Relaxed structures: Fm-3m Mg2Sn(110) on P212121 Ag2SiO3(001)

1 cell of Mg2Sn(110) on 1 of Ag2SiO3(001), with [1-10] along [100]; the film is strained by +3.9% and −4.5% in the plane and +0.1% along its normal. The learned potential PET-MAD placed the film on the substrate, for up to three pairs of terminations. DFT then relaxed up to 6 Å on each side of the interface, with the rest of the substrate held and the rest of the film rigid, and the same atoms of each slab alone.

The interface (20 Ag, 20 Mg, 30 O, 10 Si and 10 Sn atoms), relaxed in r2SCAN+rVV10:
90
Lattice="4.551 0 0 0 6.9975 0 0 0 60.48" pbc="T T F"
Ag 2.228 3.841 6.583
O 0.857 5.483 6.568
Ag 0.026 2.423 8.039
Si 0.276 5.887 7.979
O 4.107 0.311 8.191
O 3.71 4.683 8.372
O 1.866 3.052 9.246
O 1.408 5.716 9.227
Si 2.497 4.51 9.484
Ag 2.741 0.867 9.863
Ag 0.061 2.832 11.046
O 3.188 4.656 10.95
Ag 4.511 6.362 11.512
O 1.38 1.079 11.68
Ag 1.829 4.428 12.622
Si 2.044 0.983 13.162
O 3.176 2.179 13.28
O 2.69 6.538 13.43
O 0.414 3.958 14.153
O 0.9 1.32 14.303
Si 4.32 2.515 14.422
Ag 4.105 6.069 14.961
O 3.623 2.427 15.891
Ag 2.177 4.162 15.994
Ag 2.374 0.663 16.566
O 0.928 5.926 16.669
Ag 0.446 2.57 17.599
Si 0.231 6.014 18.138
O 3.651 4.819 18.256
O 4.137 0.459 18.407
O 1.861 3.039 19.129
O 1.375 5.678 19.28
Si 2.507 4.482 19.398
Ag 2.722 0.929 19.937
O 3.203 4.57 20.867
Ag 0.098 2.836 20.97
Ag 4.453 6.334 21.542
O 1.348 1.071 21.645
Ag 1.829 4.428 22.575
Si 2.044 0.983 23.114
O 3.176 2.179 23.233
O 2.69 6.538 23.383
O 0.414 3.958 24.106
O 0.9 1.32 24.256
Si 4.32 2.515 24.374
Ag 4.105 6.069 24.914
O 3.584 2.431 25.823
Ag 2.192 4.209 25.955
Ag 2.445 0.606 26.613
O 0.906 5.915 26.673
Ag 0.461 2.528 27.44
Si 0.306 5.998 28.188
O 3.843 4.724 28.435
O 4.12 0.393 28.477
O 1.994 2.983 28.887
O 1.541 5.667 29.241
Si 2.567 4.392 29.402
Ag 2.75 0.655 30.345
Ag 0.46 2.24 30.321
O 2.98 4.293 30.986
Mg 2.942 2.698 32.237
Mg 3.052 5.778 32.293
Sn 0.727 0.654 32.412
Mg 0.732 2.439 34.706
Sn 3.003 4.23 34.753
Mg 0.728 5.979 34.783
Sn 0.728 0.742 37.131
Mg 3.002 2.518 37.131
Mg 3.005 5.962 37.131
Mg 0.729 2.463 39.516
Sn 3.003 4.24 39.516
Mg 0.726 6.017 39.515
Sn 0.728 0.742 41.9
Mg 3.002 2.518 41.9
Mg 3.005 5.962 41.9
Mg 0.729 2.463 44.285
Sn 3.003 4.24 44.285
Mg 0.726 6.017 44.284
Sn 0.728 0.742 46.669
Mg 3.002 2.518 46.669
Mg 3.005 5.962 46.669
Mg 0.729 2.463 49.054
Sn 3.003 4.24 49.054
Mg 0.726 6.017 49.053
Sn 0.726 0.742 51.467
Mg 3.005 2.567 51.461
Mg 3.005 5.911 51.463
Mg 0.729 2.625 53.666
Mg 0.728 5.85 53.665
Sn 3.003 4.24 53.924

The slab of P212121 Ag2SiO3(001) alone (20 Ag, 30 O and 10 Si atoms), relaxed in r2SCAN+rVV10:
60
Lattice="4.551 0 0 0 6.9975 0 0 0 38.4" pbc="T T F"
Ag 2.228 3.841 6.744
O 0.857 5.483 6.729
Si 0.276 5.887 8.14
Ag 0.026 2.423 8.2
O 4.107 0.311 8.352
O 3.71 4.683 8.533
O 1.866 3.052 9.407
O 1.408 5.716 9.388
Si 2.497 4.51 9.644
Ag 2.741 0.867 10.024
O 3.188 4.656 11.111
Ag 0.061 2.832 11.207
Ag 4.511 6.362 11.673
O 1.38 1.079 11.841
Ag 1.829 4.428 12.783
Si 2.044 0.983 13.322
O 3.176 2.179 13.441
O 2.69 6.538 13.591
O 0.414 3.958 14.314
O 0.9 1.32 14.464
Si 4.32 2.515 14.582
Ag 4.105 6.069 15.122
O 3.623 2.427 16.051
Ag 2.177 4.162 16.154
Ag 2.374 0.663 16.727
O 0.928 5.926 16.83
Ag 0.446 2.57 17.759
Si 0.231 6.014 18.299
O 3.651 4.819 18.417
O 4.137 0.459 18.567
O 1.861 3.039 19.29
O 1.375 5.678 19.44
Si 2.507 4.482 19.559
Ag 2.722 0.929 20.098
O 3.203 4.57 21.028
Ag 0.098 2.836 21.131
Ag 4.453 6.334 21.703
O 1.348 1.071 21.806
Ag 1.829 4.428 22.736
Si 2.044 0.983 23.275
O 3.176 2.179 23.393
O 2.69 6.538 23.544
O 0.414 3.958 24.266
O 0.9 1.32 24.417
Si 4.32 2.515 24.535
Ag 4.105 6.069 25.074
O 3.616 2.436 25.997
Ag 2.235 4.151 26.203
Ag 2.249 0.618 26.578
O 0.844 5.738 26.825
Ag 0.413 2.699 27.776
O 4.071 0.471 28.289
Si 0.206 6.034 28.301
O 3.676 4.858 28.711
Ag 2.679 1.661 29.241
O 1.415 6.009 29.405
O 1.582 3.389 29.544
Si 2.428 4.755 29.791
O 2.837 4.903 31.335
Ag 0.448 4.78 31.691

The strained slab of Fm-3m Mg2Sn(110) alone (20 Mg and 10 Sn atoms), relaxed in r2SCAN+rVV10:
30
Lattice="4.551 0 0 0 6.9975 0 0 0 35.84" pbc="T T F"
Sn 0.779 0.7 7.093
Mg 3.055 2.287 7.34
Mg 3.055 6.11 7.34
Mg 0.779 2.374 9.55
Sn 3.054 4.198 9.514
Mg 0.779 6.023 9.55
Sn 0.779 0.699 11.958
Mg 3.053 2.476 11.958
Mg 3.055 5.919 11.958
Mg 0.78 2.421 14.343
Sn 3.054 4.198 14.343
Mg 0.777 5.975 14.342
Sn 0.779 0.699 16.727
Mg 3.053 2.476 16.727
Mg 3.055 5.919 16.727
Mg 0.78 2.421 19.112
Sn 3.054 4.198 19.112
Mg 0.777 5.975 19.111
Sn 0.779 0.699 21.496
Mg 3.053 2.476 21.496
Mg 3.055 5.919 21.496
Mg 0.78 2.421 23.881
Sn 3.054 4.198 23.881
Mg 0.777 5.975 23.88
Sn 0.777 0.7 26.294
Mg 3.056 2.525 26.288
Mg 3.056 5.869 26.29
Mg 0.78 2.583 28.493
Mg 0.779 5.808 28.492
Sn 3.054 4.198 28.752
